Relaxed structures from a DFT study of one Fe atom on free-standing monolayer 1T-SnS2 with one S vacancy in the upper face

They can include metastable forms and reference structures, such as a clean host or a free molecule. Learned potentials proposed many of the starting structures, and made any amorphous part.

A slab (FeS31Sn16), relaxed in r2SCAN+rVV10:
48
Lattice="14.6204 0 0 -7.3102 12.6617 0 0 0 17" pbc="T T F"
S -0.123 2.277 6.746
S -5.399 11.42 6.746
S 3.886 2.245 6.873
S -1.845 5.318 7.144
S -3.629 8.408 7.145
S 7.377 2.114 7.24
S 1.859 5.316 7.182
S 5.518 5.335 7.241
S 9.136 5.277 7.208
S 0.043 8.469 7.214
S -1.778 11.616 7.183
S 11.071 2.064 7.33
S 3.695 8.472 7.302
S 7.322 8.557 7.329
S 1.873 11.628 7.302
S 5.472 11.603 7.256
Sn 1.855 1.073 7.442
Sn -0.03 4.236 8.541
Sn -3.658 10.521 8.542
Sn 5.5 1.046 8.607
Sn 3.653 4.242 8.608
Sn -1.803 7.402 8.646
Sn 7.321 4.229 8.68
Sn 10.978 4.225 8.664
Sn 1.85 7.418 8.715
Sn 9.146 7.398 8.665
Sn 0.037 10.557 8.716
Sn 12.985 1.026 8.811
Sn 9.202 1.063 8.765
Sn 5.52 7.44 8.766
Sn 3.715 10.588 8.78
Sn 7.38 10.734 8.807
S 3.353 0.013 9.862
Fe 1.155 0.669 9.857
S 1.685 2.9 9.862
S 5.387 3.112 10.075
S -1.79 3.298 10.133
S -3.641 6.341 10.105
S 0.013 6.313 10.092
S -5.353 9.468 10.133
S -1.838 9.519 10.093
S 7.261 0.022 10.163
S 9.129 3.196 10.171
S 3.647 6.28 10.163
S 7.33 6.311 10.172
S 1.847 9.509 10.201
S 11.017 0.022 10.254
S 5.527 9.534 10.253

A slab (FeS31Sn16), relaxed in r2SCAN+rVV10:
48
Lattice="14.6204 0 0 -7.3102 12.6617 0 0 0 17" pbc="T T F"
S 5.252 11.521 6.711
S 3.759 2.247 6.945
S 5.741 5.463 6.879
S -0.105 2.014 6.978
S 7.364 2.204 7.035
S 1.872 5.327 7.044
S 3.678 8.418 7.017
S 1.766 11.692 7.007
S 9.293 5.356 7.13
S 0.003 8.479 7.098
S -1.814 11.677 7.068
S -5.291 11.885 7.087
S 11.018 2.212 7.171
S -3.595 8.504 7.184
S 7.429 8.548 7.155
Fe 7.104 12.456 7.31
S -1.641 5.252 7.363
Sn 3.903 4.427 8.117
Sn 3.646 10.607 8.382
Sn 5.532 1.147 8.488
Sn 9.156 1.119 8.517
Sn 7.411 4.296 8.514
Sn 1.863 7.428 8.512
Sn 5.54 7.466 8.495
Sn 0.025 10.623 8.518
Sn 9.222 7.436 8.611
Sn -3.606 10.675 8.609
Sn 1.928 1.338 8.662
Sn 11.028 4.299 8.692
Sn -1.753 7.447 8.663
Sn 12.732 1.239 8.763
Sn 7.337 10.456 8.841
Sn 0.182 4.245 8.97
S 5.419 3.313 9.861
S 3.721 6.28 9.886
S 1.904 9.576 9.931
S 7.348 0.095 9.977
S 9.113 3.224 10.045
S 7.332 6.396 9.998
S 5.415 9.506 10.035
S 3.66 12.643 9.976
S 0.042 0.131 10.08
S 3.813 0.133 10.061
S -3.619 6.424 10.134
S -5.399 9.571 10.137
S -1.779 9.611 10.05
S 0.119 6.574 10.176
S 12.652 3.175 10.289
